Relaxed structures: Cmcm Ta3N5(001) on R-3 CaPtF6(01-12)

3 cells of Ta3N5(001) on 2 of CaPtF6(01-12), with [3-10] along [20-2-1]; the film is strained by −0.6% and −1.0% in the plane and +0.7% along its normal. The learned potential PET-MAD placed the film on the substrate, for up to three pairs of terminations. DFT then relaxed up to 6 Å on each side of the interface, with the rest of the substrate held and the rest of the film rigid, and the same atoms of each slab alone.

The interface (10 Ca, 60 F, 75 N, 10 Pt and 45 Ta atoms), relaxed in r2SCAN+rVV10:
200
Lattice="5.0675 5.7775 0 -5.0675 5.7775 0 0 0 60.48" pbc="T T F"
F -1.604 5.995 7.715
F 3.464 5.995 7.715
F -3.183 3.914 8.732
F 1.884 3.914 8.732
F -4.002 6.587 8.784
F 1.065 6.587 8.784
Pt -2.443 5.602 9.379
Pt 2.625 5.602 9.379
Ca 0.141 2.684 9.507
Ca 0.141 8.461 9.507
F -0.885 4.605 9.961
F -1.72 7.287 10.022
F 3.348 7.287 10.022
F -0.885 10.383 9.961
F -3.285 5.184 11.118
F 1.782 5.184 11.118
F 0.885 2.327 11.541
F 0.885 8.105 11.541
F -1.546 2.965 12.574
F -0.709 6.08 12.614
F 4.359 6.08 12.614
F -1.547 8.743 12.574
Pt 0 1.999 13.24
Ca -2.534 4.888 13.24
Ca 2.534 4.888 13.24
Pt 0 7.776 13.24
F 0.708 3.704 13.858
F -3.504 6.822 13.899
F 1.564 6.822 13.899
F 0.708 9.482 13.858
F -0.856 1.666 14.957
F -0.856 7.443 14.957
F -1.678 4.555 15.307
F 3.389 4.555 15.307
F 1.825 2.516 16.405
F -4.098 5.176 16.365
F 0.97 5.176 16.365
F 1.825 8.294 16.405
Ca 0 1.333 17.024
Pt -2.534 4.221 17.024
Pt 2.534 4.221 17.024
Ca 0 7.11 17.024
F -1.825 5.927 17.643
F 3.242 5.926 17.643
F -0.97 3.267 17.683
F -0.97 9.044 17.683
F -3.389 3.888 18.741
F 1.678 3.888 18.741
F 0.856 1 19.091
F 0.856 6.777 19.091
F -1.564 7.398 20.149
F 3.504 7.398 20.149
F -0.708 4.739 20.19
F -0.708 10.516 20.19
Pt 0 0.666 20.781
Ca -2.548 3.536 20.8
Pt -0.027 6.434 20.796
Ca 2.603 3.551 20.939
F 0.744 2.365 21.362
F -3.509 5.459 21.362
F 0.67 8.132 21.433
F 1.438 5.413 21.607
F 4.118 6.085 22.427
F -0.953 6.121 22.461
F -1.544 3.077 22.785
F -1.618 9.363 23.197
F -3.574 6.555 23.838
F 1.133 9.519 23.928
F 2.067 6.837 24.078
Ca 0.285 5.48 24.202
Pt -2.329 2.833 24.544
F 1.173 3.523 24.455
Ca 4.821 5.515 24.458
Pt -2.257 8.239 24.711
F -1.598 4.551 25.04
F -0.556 7.311 25.059
F -0.788 1.878 25.216
F 3.231 5.01 26.158
F -2.892 7.125 26.26
F 1.946 8.507 26.323
N -1.645 4.945 28.101
Ta 2.889 4.953 28.161
Ta -2.255 6.861 28.206
N 3.453 6.901 28.198
N -1.616 8.786 28.187
Ta -2.245 3.036 28.255
N 1.105 4.962 28.64
N -3.976 6.825 28.823
N 1.097 8.84 28.856
Ta -0.411 4.957 29.889
Ta -0.498 1.098 29.956
N -1.173 3.052 29.994
N 3.854 4.951 29.987
N -1.178 6.846 29.976
Ta -0.513 8.794 29.955
N 0.991 4.941 31.378
N -4.083 6.866 31.405
N 0.981 8.794 31.408
N -1.653 4.95 31.814
N 3.403 6.88 31.814
N -1.665 8.794 31.811
Ta -2.244 3.039 32.004
Ta 2.827 4.951 31.996
Ta -2.243 6.86 32.002
Ta 0.104 1.088 33.215
Ta 0.104 4.94 33.215
Ta 0.104 8.791 33.215
N -0.481 3.018 33.366
N -0.481 6.87 33.366
N -0.481 10.721 33.366
N 1.937 4.966 33.834
N -3.13 6.892 33.834
N 1.937 8.818 33.834
N -0.931 1.093 35.188
Ta -1.604 3.009 35.188
N -0.931 4.945 35.188
Ta 3.464 4.935 35.188
Ta -1.604 6.861 35.188
N -0.931 8.796 35.188
N 1.937 4.969 36.54
N -3.13 6.895 36.54
N 1.937 8.821 36.54
N -0.478 3.019 37.005
N -0.478 6.871 37.005
N -0.478 10.722 37.005
Ta 0.104 1.092 37.152
Ta 0.104 4.944 37.152
Ta 0.104 8.795 37.152
Ta -2.249 3.02 38.392
Ta 2.819 4.946 38.392
Ta -2.249 6.871 38.392
N -1.666 4.949 38.536
N 3.402 6.875 38.536
N -1.666 8.801 38.536
N 0.982 4.929 39.004
N -4.085 6.855 39.004
N 0.982 8.781 39.004
Ta -0.542 1.112 40.354
N -1.217 3.027 40.357
Ta -0.542 4.964 40.354
N 3.85 4.953 40.357
N -1.217 6.879 40.357
Ta -0.542 8.816 40.354
N 0.983 4.925 41.709
N -4.085 6.851 41.709
N 0.983 8.777 41.709
N -1.662 4.95 42.179
N 3.405 6.876 42.179
N -1.662 8.802 42.179
Ta -2.249 3.025 42.326
Ta 2.819 4.951 42.326
Ta -2.249 6.876 42.326
Ta 0.104 1.088 43.558
Ta 0.104 4.94 43.558
Ta 0.104 8.791 43.558
N -0.481 3.018 43.709
N -0.481 6.87 43.709
N -0.481 10.721 43.709
N 1.937 4.966 44.177
N -3.13 6.892 44.177
N 1.937 8.818 44.177
N -0.931 1.093 45.53
Ta -1.604 3.009 45.531
N -0.931 4.945 45.53
Ta 3.464 4.935 45.531
Ta -1.604 6.861 45.531
N -0.931 8.796 45.53
N 1.937 4.969 46.883
N -3.13 6.895 46.883
N 1.937 8.821 46.883
N -0.478 3.019 47.348
N -0.478 6.871 47.348
N -0.478 10.722 47.348
Ta 0.104 1.092 47.494
Ta 0.104 4.944 47.494
Ta 0.104 8.795 47.494
Ta -2.234 3.024 48.711
Ta 2.833 4.949 48.711
Ta -2.234 6.875 48.711
N -1.645 4.95 48.908
N 3.422 6.875 48.908
N -1.645 8.801 48.908
N 0.997 4.943 49.318
N -4.07 6.869 49.318
N 0.997 8.794 49.318
N -1.142 3.024 50.726
N 3.926 4.949 50.726
N -1.142 6.875 50.726
Ta -0.398 1.095 50.828
Ta -0.397 4.946 50.828
Ta -0.398 8.798 50.828
N 1.145 4.95 51.953
N -3.922 6.876 51.953
N 1.145 8.802 51.953
Ta -2.157 3.021 52.41
Ta 2.91 4.947 52.41
Ta -2.157 6.873 52.41
N -1.609 4.946 52.69
N 3.459 6.872 52.69
N -1.609 8.797 52.69

The strained slab of Cmcm Ta3N5(001) alone (75 N and 45 Ta atoms), relaxed in r2SCAN+rVV10:
120
Lattice="5.0675 5.7775 0 -5.0675 5.7775 0 0 0 38.4" pbc="T T F"
N -1.549 4.847 6.884
N 3.518 6.773 6.884
N -1.549 8.699 6.884
Ta -2.084 2.922 7.135
Ta 2.983 4.848 7.135
Ta -2.084 6.774 7.135
N 1.203 4.849 7.57
N -3.865 6.775 7.57
N 1.203 8.701 7.57
Ta -0.3 0.995 8.744
Ta -0.3 4.847 8.744
Ta -0.3 8.698 8.744
N -1.077 2.921 8.816
N 3.991 4.847 8.816
N -1.077 6.773 8.816
N 1.071 4.839 10.24
N -3.997 6.765 10.24
N 1.071 8.691 10.24
N -1.58 4.848 10.645
N 3.488 6.774 10.645
N -1.58 8.699 10.645
Ta -2.152 2.923 10.86
Ta 2.915 4.849 10.86
Ta -2.152 6.775 10.86
Ta 0.175 0.988 12.058
Ta 0.175 4.84 12.058
Ta 0.175 8.692 12.058
N -0.41 2.918 12.209
N -0.41 6.77 12.209
N -0.41 10.622 12.209
N 2.008 4.866 12.677
N -3.059 6.792 12.677
N 2.008 8.718 12.677
N -0.86 0.994 14.031
Ta -1.533 2.91 14.031
N -0.86 4.845 14.031
Ta 3.535 4.835 14.031
Ta -1.533 6.761 14.031
N -0.86 8.697 14.031
N 2.008 4.87 15.383
N -3.059 6.796 15.383
N 2.008 8.721 15.383
N -0.408 2.92 15.848
N -0.408 6.771 15.848
N -0.408 10.623 15.848
Ta 0.175 0.993 15.995
Ta 0.175 4.844 15.995
Ta 0.175 8.696 15.995
Ta -2.178 2.92 17.235
Ta 2.89 4.846 17.235
Ta -2.178 6.772 17.235
N -1.595 4.85 17.379
N 3.472 6.776 17.379
N -1.595 8.701 17.379
N 1.053 4.83 17.847
N -4.014 6.756 17.847
N 1.053 8.681 17.847
Ta -0.471 1.013 19.197
N -1.147 2.928 19.2
Ta -0.471 4.864 19.197
N 3.921 4.854 19.2
N -1.147 6.78 19.2
Ta -0.471 8.716 19.197
N 1.054 4.826 20.552
N -4.014 6.752 20.552
N 1.054 8.678 20.552
N -1.591 4.851 21.022
N 3.476 6.777 21.022
N -1.591 8.703 21.022
Ta -2.178 2.925 21.169
Ta 2.89 4.851 21.169
Ta -2.178 6.777 21.169
Ta 0.175 0.988 22.401
Ta 0.175 4.84 22.401
Ta 0.175 8.692 22.401
N -0.41 2.918 22.552
N -0.41 6.77 22.552
N -0.41 10.622 22.552
N 2.008 4.866 23.02
N -3.059 6.792 23.02
N 2.008 8.718 23.02
N -0.86 0.994 24.373
Ta -1.533 2.91 24.373
N -0.86 4.845 24.373
Ta 3.535 4.835 24.373
Ta -1.533 6.761 24.373
N -0.86 8.697 24.373
N 2.008 4.87 25.726
N -3.059 6.796 25.726
N 2.008 8.721 25.726
N -0.408 2.92 26.191
N -0.408 6.771 26.191
N -0.408 10.623 26.191
Ta 0.175 0.993 26.337
Ta 0.175 4.844 26.337
Ta 0.175 8.696 26.337
Ta -2.163 2.924 27.554
Ta 2.904 4.85 27.554
Ta -2.163 6.776 27.554
N -1.574 4.85 27.751
N 3.493 6.776 27.751
N -1.574 8.702 27.751
N 1.068 4.843 28.161
N -3.999 6.769 28.161
N 1.068 8.695 28.161
N -1.071 2.924 29.569
N 3.997 4.85 29.569
N -1.071 6.776 29.569
Ta -0.327 0.995 29.671
Ta -0.327 4.847 29.671
Ta -0.327 8.698 29.671
N 1.216 4.851 30.796
N -3.852 6.777 30.796
N 1.216 8.703 30.796
Ta -2.087 2.922 31.253
Ta 2.981 4.848 31.253
Ta -2.087 6.774 31.253
N -1.538 4.846 31.533
N 3.53 6.772 31.533
N -1.538 8.698 31.533
